Relaxed structures from a DFT study of interstitial H near the interface of amorphous HfO2 on amorphous InGa3Zn2O8

They can include metastable forms and reference structures, such as a clean host or a free molecule. Learned potentials proposed many of the starting structures, and made any amorphous part.

A periodic cell (Ga30HHf40In10O160Zn20, charge -1), relaxed in HSE06:
261
Lattice="11 0 0 0 11 0 0 0 25.96" pbc="T T T"
O 6.283 8.373 0.005
Ga 0.832 4.871 0.181
O 0.592 1.337 0.368
Ga 1.789 9.334 0.579
O 4.479 5.758 0.74
O 4.328 10.982 0.657
O 0.566 7.985 0.774
O 3.438 8.457 0.935
Zn 4.739 1.897 0.992
O 10.229 5.842 0.958
In 9.703 2.447 1.101
O 7.64 9.987 1.316
Zn 7.241 0.866 1.72
O 1.786 5.486 1.691
O 7.148 5.842 1.716
Zn 7.053 7.959 1.789
In 9.709 9.844 1.84
O 0.925 10.346 1.915
Ga 1.348 1.262 2.125
O 3.097 2.006 2.147
O 6.212 2.594 2.142
Zn 5.683 4.562 2.138
Ga 4.479 9.764 2.099
Ga 0.468 6.755 2.267
O 9.01 7.801 2.332
O 0.524 2.986 2.392
O 9.287 0.879 2.492
In 3.431 6.741 2.517
O 8.888 3.734 2.582
Ga 8.852 5.62 2.553
Zn 2.554 3.815 2.677
O 5.211 8.063 2.874
O 5.71 0.048 3.052
O 1.657 7.856 3.137
O 4.167 4.836 3.356
O 3.221 10.199 3.353
O 10.549 5.776 3.568
Zn 3.96 0.994 3.684
Zn 7.547 2.873 3.653
Ga 1.423 9.656 3.719
Ga 0.091 4.029 3.888
O 10.254 9.653 3.964
O 1.136 0.731 4.082
O 8.096 6.118 4.285
In 10.063 0.781 4.524
In 9.054 7.971 4.509
Ga 6.711 10.72 4.531
O 1.831 4.145 4.562
Ga 5.526 7.943 4.71
O 7.14 8.964 4.676
O 3.329 6.741 4.849
O 8.009 1.022 4.971
O 6.478 3.694 4.971
O 10.212 2.924 5.063
Ga 3.372 4.944 5.17
O 3.662 1.882 5.301
Ga 7.144 5.256 5.578
O 1.547 9.287 5.566
O 5.911 6.59 5.854
O 4.373 8.854 5.878
Ga 2.709 7.976 6.019
O 5.908 0.307 6.085
In 1.894 1.139 6.06
Zn 5.079 2.873 6.096
O 9.736 7.875 6.466
O 10.756 0.257 6.571
Ga 7.535 1.128 6.829
Ga 10.483 3.333 6.832
O 4.062 4.463 6.823
Zn 0.047 9.267 6.776
Ga 4.737 10.264 7.005
O 8.042 5.06 7.182
O 10.617 5.095 7.239
O 1.054 2.517 7.38
O 3.084 10.953 7.431
O 6.399 2.427 7.498
Zn 5.738 7.443 7.549
O 9.117 2.258 7.604
Ga 9.202 6.505 7.604
O 2.106 7.406 7.674
O 8.274 10.754 7.918
O 5.847 9.343 8.091
Zn 0.971 5.873 8.248
Ga 9.953 0.59 8.254
O 7.613 7.366 8.39
In 7.77 3.627 8.732
O 0.523 9.859 8.709
Ga 4.229 4.689 8.754
Ga 7.596 9.2 8.823
O 4.6 6.597 8.918
Zn 5.435 1.748 9.002
Ga 2.355 10.385 9.028
Zn 1.812 2.606 9.109
O 3.797 2.91 9.187
O 10.331 6.88 9.163
Ga 2.868 7.319 9.443
O 6.036 4.548 9.638
O 2.377 5.423 9.576
O 3.461 9.063 9.676
O 4.708 0.376 10.017
O 7.169 1.973 10.009
Ga 10.842 8.71 10.032
O 2.06 0.828 10.085
O 9.931 0.967 10.071
O 9.059 9.248 10.135
O 9.016 4.2 10.322
In 6.414 6.536 10.268
O 6.54 8.806 10.475
Ga 9.646 5.902 10.623
O 1.371 7.809 10.646
O 0.879 3.174 10.682
Ga 4.93 9.709 10.661
Ga 8.319 0.921 10.991
Zn 0.554 0.585 11.203
O 8.236 6.835 11.235
In 3.724 1.863 11.254
Ga 1.772 4.663 11.362
Zn 6.664 3.106 11.614
O 3.497 4.027 11.675
O 0.037 5.437 11.721
Ga 8.044 8.775 11.695
O 5.062 6.766 11.861
O 0.2 9.68 11.879
H 5.375 1.976 12.044
In 10.107 3.214 11.977
O 7.811 10.664 12.211
O 4.731 9.613 12.45
O 8.231 2.142 12.46
Ga 4.607 5.155 12.535
Ga 1.181 8.096 12.531
O 2.785 0.955 12.883
O 10.925 1.403 12.861
O 2.168 6.443 12.934
O 6.204 4.329 12.972
Zn 5.729 8.11 13.213
O 1.346 3.819 13.287
O 7.632 8.254 13.385
O 10.642 7.493 13.466
Zn 10.402 10.461 13.459
Zn 3.468 10.264 13.66
O 9.754 4.238 13.805
Hf 0.293 5.585 13.858
Hf 1.57 2.042 14.032
Hf 7.432 0.825 14.084
O 2.16 8.723 14.101
O 4.276 5.295 14.408
Zn 8.942 7.485 14.555
O 5.772 2.101 14.71
O 8.944 10.72 14.737
Hf 3.181 6.971 14.751
Hf 5.767 4.094 15.006
O 4.931 8.003 14.976
O 0.536 10.823 15.078
O 8.501 2.17 15.314
O 6.14 10.674 15.293
O 1.665 5.701 15.401
O 3.036 2.491 15.469
O 7.354 5.111 15.596
O 10.084 5.991 15.614
O 3.336 10.644 15.569
O 0.424 2.252 15.712
Hf 9.156 4.127 15.793
Hf 9.97 0.891 16.092
Hf 4.617 1.076 16.097
O 7.951 7.944 16.17
Hf 1.589 9.509 16.16
Hf 6.164 8.903 16.451
O 2.697 7.719 16.635
O 0.002 8.152 16.724
O 5.435 3.977 17.021
Hf 1.832 3.035 17.121
O 10.954 4.148 17.056
Hf 0.674 6.243 17.084
O 5.481 7.2 17.547
O 10.105 10.422 17.5
O 5.928 1.225 17.63
O 8.449 4.298 17.707
Hf 9.135 8.533 17.747
Hf 6.847 5.639 17.801
O 3.497 1.934 17.877
O 9.53 1.863 17.879
O 7.491 9.734 17.922
O 2.172 10.129 17.909
O 2.166 4.86 18.022
O 4.963 9.701 17.993
O 1.056 1.818 18.529
Hf 3.68 8.101 18.459
O 8.242 6.872 18.678
Hf 5.272 2.874 18.798
Hf 10.052 3.671 18.895
O 10.75 5.788 18.917
O 1.649 7.543 19.011
Hf 6.381 10.953 19.233
Hf 10.047 0.442 19.252
Hf 2.65 0.551 19.305
O 6.075 4.784 19.425
O 10.126 8.468 19.557
O 3.824 6.465 19.681
O 6.896 2.117 19.808
Hf 1.762 5.648 19.925
O 4.599 0.958 19.993
O 3.238 9.431 20.118
O 8.345 10.831 20.135
O 0.761 10.817 20.159
O 0.713 3.924 20.333
O 8.842 4.542 20.257
O 4.186 3.465 20.439
Hf 9.447 6.523 20.438
O 9.86 2.103 20.454
Hf 0.958 8.803 20.525
O 6.13 9.782 20.967
O 2.338 1.642 21.136
Hf 4.713 5.343 21.19
Hf 7.581 3.296 21.282
O 0.392 6.821 21.276
O 8.047 7.711 21.325
Hf 0.535 2.322 21.543
O 2.636 5.62 21.753
Hf 8.096 9.65 21.817
Hf 4.351 9.071 21.881
O 10.262 9.519 21.939
Hf 4.187 2.026 22.001
O 6.607 4.929 21.987
O 5.279 7.206 22.015
O 2.258 8.465 22.174
O 6.199 2.17 22.506
O 9.107 5.726 22.458
O 4.193 10.985 22.536
O 8.662 2.845 22.936
O 4.205 3.984 22.907
Hf 7.218 6.696 22.944
O 0.43 3.491 23.143
Hf 1.604 6.788 23.082
O 0.418 0.947 23.242
O 7.204 8.716 23.499
O 8.661 10.765 23.513
Hf 10.643 10.169 23.758
Hf 9.613 4.41 23.884
O 3.134 1.723 24.042
O 0.273 8.214 23.96
O 4.272 8.939 24.029
Hf 7.075 2.216 24.405
O 3.08 6.382 24.409
O 0.281 5.806 24.514
O 5.763 5.974 24.468
Hf 3.899 10.871 24.572
O 6.062 0.324 24.669
Hf 1.237 2.206 24.674
O 8.463 6.546 24.722
Hf 4.114 4.501 24.79
O 1.921 10.281 24.988
O 7.996 3.935 25.065
Hf 7.468 9.968 25.154
O 5.389 3.017 25.405
Hf 10.159 7.37 25.407
Hf 4.605 7.463 25.382
O 10.637 3.514 25.541
O 2.296 3.848 25.469
O 9.577 9.416 25.538
Zn 7.167 5.491 25.811
O 8.186 1.306 25.889

A periodic cell (Ga30HHf40In10O160Zn20, net moment 1 μB), relaxed in HSE06:
261
Lattice="11 0 0 0 11 0 0 0 25.96" pbc="T T T"
O 6.258 8.4 0.004
Ga 0.827 4.872 0.178
O 0.584 1.339 0.365
Ga 1.777 9.354 0.568
O 4.465 5.765 0.746
O 4.291 10.997 0.655
O 0.522 8.035 0.799
O 10.228 5.854 0.947
O 3.419 8.469 0.932
Zn 4.733 1.905 0.985
In 9.698 2.46 1.096
O 7.654 9.991 1.304
Zn 7.246 0.879 1.704
O 1.777 5.507 1.686
O 7.138 5.862 1.702
Zn 7.046 7.978 1.773
In 9.721 9.843 1.827
O 0.948 10.367 1.925
Ga 1.347 1.282 2.113
O 3.094 2.023 2.148
O 6.195 2.624 2.147
Zn 5.654 4.587 2.082
Ga 4.461 9.78 2.091
Ga 0.46 6.777 2.264
O 8.994 7.806 2.337
O 0.521 3.009 2.371
O 9.288 0.884 2.478
Ga 8.84 5.646 2.542
In 3.42 6.755 2.506
O 8.883 3.756 2.576
Zn 2.55 3.832 2.669
O 5.194 8.077 2.867
O 5.717 0.065 3.002
O 1.658 7.869 3.143
O 4.166 4.85 3.358
O 3.246 10.212 3.397
Zn 7.509 2.938 3.639
O 10.535 5.806 3.563
Zn 3.983 1.025 3.675
Ga 1.435 9.674 3.716
Ga 0.071 4.054 3.855
O 10.245 9.664 3.968
O 1.121 0.76 4.074
O 8.078 6.119 4.285
In 10.046 0.802 4.502
In 9.034 7.977 4.499
Ga 6.72 10.723 4.474
O 1.808 4.168 4.552
Ga 5.502 7.937 4.694
O 7.116 8.968 4.676
O 3.336 6.762 4.849
O 8.003 1.016 4.966
O 10.187 2.958 5.036
O 6.52 3.666 5.071
Ga 3.358 4.955 5.149
O 3.65 1.953 5.27
Ga 7.128 5.284 5.592
O 1.544 9.306 5.564
O 5.903 6.615 5.867
O 5.854 0.345 5.983
In 1.873 1.239 6.008
Ga 2.688 7.984 6.012
O 4.39 8.82 5.961
Zn 5.058 2.887 6.145
O 9.711 7.898 6.463
O 10.747 0.304 6.57
Zn 0 9.31 6.718
Ga 7.452 1.137 6.79
Ga 10.428 3.409 6.788
O 4.029 4.492 6.818
Ga 4.697 10.347 6.949
O 8.034 5.11 7.203
O 1.007 2.598 7.327
O 10.598 5.144 7.275
O 3.053 0.035 7.394
Zn 5.668 7.61 7.498
O 9.073 2.33 7.577
O 6.315 2.356 7.585
Ga 9.167 6.562 7.62
O 2.087 7.449 7.682
O 8.236 10.816 7.894
Ga 9.896 0.668 8.203
O 5.786 9.543 8.15
Zn 0.969 5.92 8.263
O 7.554 7.473 8.345
In 7.715 3.643 8.685
Ga 4.219 4.747 8.716
O 0.467 9.789 8.669
Ga 7.552 9.293 8.825
O 4.58 6.707 8.878
Ga 2.243 10.358 8.904
Zn 1.767 2.679 9.012
Zn 5.425 1.842 9.227
O 3.758 2.948 9.176
O 10.282 6.859 9.214
Ga 2.887 7.408 9.424
O 6.009 4.641 9.518
O 2.417 5.477 9.579
O 3.453 9.194 9.649
O 1.958 0.799 9.965
O 9.925 1.011 10.024
Ga 10.792 8.655 10.003
O 7.174 2.105 10.13
O 9.028 9.274 10.105
In 6.39 6.631 10.157
O 8.893 4.181 10.437
O 6.499 8.892 10.476
O 4.812 0.634 10.557
O 1.387 7.804 10.615
Ga 9.605 5.875 10.689
Ga 4.883 9.809 10.712
O 1.184 3.163 10.774
Ga 8.335 0.974 11.005
Zn 0.487 0.412 11.114
In 3.301 1.996 11.197
O 8.19 6.85 11.202
Ga 1.897 4.838 11.386
Zn 7.345 3.529 11.627
O 3.563 4.015 11.725
O 0.022 5.311 11.7
Ga 8.027 8.805 11.675
O 5.163 6.68 11.853
O 0.125 9.587 11.854
In 10.364 3.141 12.074
O 7.843 10.68 12.199
H 5.788 0.948 12.288
O 4.637 9.411 12.444
O 8.439 2.119 12.501
Ga 4.769 5.071 12.523
Ga 1.167 8.036 12.5
O 0.057 1.269 12.807
O 2.145 6.312 12.827
O 2.91 0.958 12.924
O 6.254 4.123 13.003
Zn 5.771 8.029 13.213
O 1.279 3.677 13.388
O 10.639 7.399 13.414
O 7.664 8.261 13.37
Zn 10.371 10.424 13.449
Zn 3.503 10.214 13.658
O 9.717 4.224 13.812
Hf 0.288 5.513 13.879
O 2.153 8.627 14.044
Hf 7.42 0.827 14.087
Hf 1.615 1.893 14.131
O 4.322 5.269 14.364
Zn 8.962 7.47 14.547
Hf 3.203 6.94 14.721
O 8.933 10.706 14.734
O 5.762 2.051 14.77
O 4.949 7.949 14.972
O 0.54 10.788 15.046
Hf 5.733 4.036 15.072
O 8.496 2.154 15.333
O 6.136 10.632 15.281
O 1.683 5.698 15.378
O 3.07 2.463 15.51
O 3.292 10.614 15.533
O 7.324 5.077 15.611
O 10.09 5.962 15.614
O 0.453 2.166 15.783
Hf 9.129 4.111 15.807
Hf 9.955 0.858 16.108
Hf 4.62 0.996 16.136
O 7.971 7.918 16.16
Hf 1.579 9.469 16.165
Hf 6.178 8.872 16.444
O 2.728 7.706 16.604
O 0.005 8.119 16.718
O 10.956 4.12 17.045
O 5.411 3.975 17.061
Hf 0.677 6.206 17.084
Hf 1.84 3 17.158
O 10.109 10.393 17.503
O 5.952 1.217 17.637
O 5.493 7.194 17.566
O 8.447 4.284 17.722
Hf 6.846 5.62 17.83
Hf 9.137 8.506 17.753
O 9.531 1.84 17.886
O 3.501 1.886 17.897
O 4.94 9.719 17.924
O 7.487 9.699 17.922
O 2.15 10.116 17.897
O 2.168 4.843 18.015
Hf 3.689 8.086 18.448
O 1.057 1.804 18.572
O 8.24 6.854 18.689
Hf 5.273 2.845 18.823
Hf 10.061 3.654 18.902
O 10.751 5.772 18.91
O 1.66 7.526 18.994
Hf 6.4 10.944 19.234
Hf 10.064 0.428 19.258
Hf 2.664 0.517 19.325
O 6.095 4.753 19.455
O 10.132 8.445 19.555
O 3.831 6.446 19.672
O 6.905 2.098 19.818
Hf 1.771 5.637 19.925
O 4.616 0.945 19.998
O 3.258 9.422 20.097
O 8.354 10.816 20.124
O 0.773 10.792 20.169
O 0.723 3.916 20.33
O 8.859 4.528 20.271
O 4.18 3.454 20.446
Hf 9.452 6.511 20.449
O 9.874 2.087 20.454
Hf 0.96 8.783 20.517
O 6.132 9.766 20.946
O 2.351 1.616 21.138
Hf 4.715 5.336 21.199
Hf 7.573 3.299 21.283
O 0.399 6.806 21.27
O 8.052 7.704 21.328
Hf 0.55 2.307 21.535
O 2.642 5.616 21.753
Hf 8.098 9.645 21.813
Hf 4.359 9.065 21.878
O 10.26 9.504 21.936
Hf 4.19 2.021 22.012
O 6.607 4.93 22.003
O 5.274 7.2 22.013
O 2.266 8.456 22.154
O 6.199 2.172 22.51
O 9.11 5.732 22.474
O 4.209 10.979 22.535
O 8.665 2.835 22.926
O 4.206 3.983 22.91
Hf 7.212 6.703 22.95
O 0.444 3.484 23.134
Hf 1.607 6.787 23.08
O 0.418 0.948 23.236
O 7.167 8.734 23.48
O 8.659 10.763 23.503
Hf 10.647 10.169 23.75
Hf 9.631 4.388 23.861
O 3.138 1.724 24.034
O 0.294 8.219 23.962
O 4.253 8.936 24.024
Hf 7.071 2.231 24.406
O 3.073 6.379 24.413
O 0.279 5.806 24.507
O 5.753 5.983 24.475
Hf 3.897 10.871 24.567
O 6.06 0.335 24.684
Hf 1.239 2.201 24.672
O 8.437 6.621 24.73
Hf 4.108 4.506 24.789
O 8 3.961 25.038
O 1.908 10.296 24.976
Hf 7.467 9.968 25.14
O 5.391 3.031 25.411
Hf 10.161 7.374 25.394
Hf 4.596 7.47 25.38
O 10.638 3.515 25.532
O 2.294 3.845 25.474
O 9.579 9.426 25.521
Zn 7.181 5.511 25.799
O 8.184 1.335 25.891
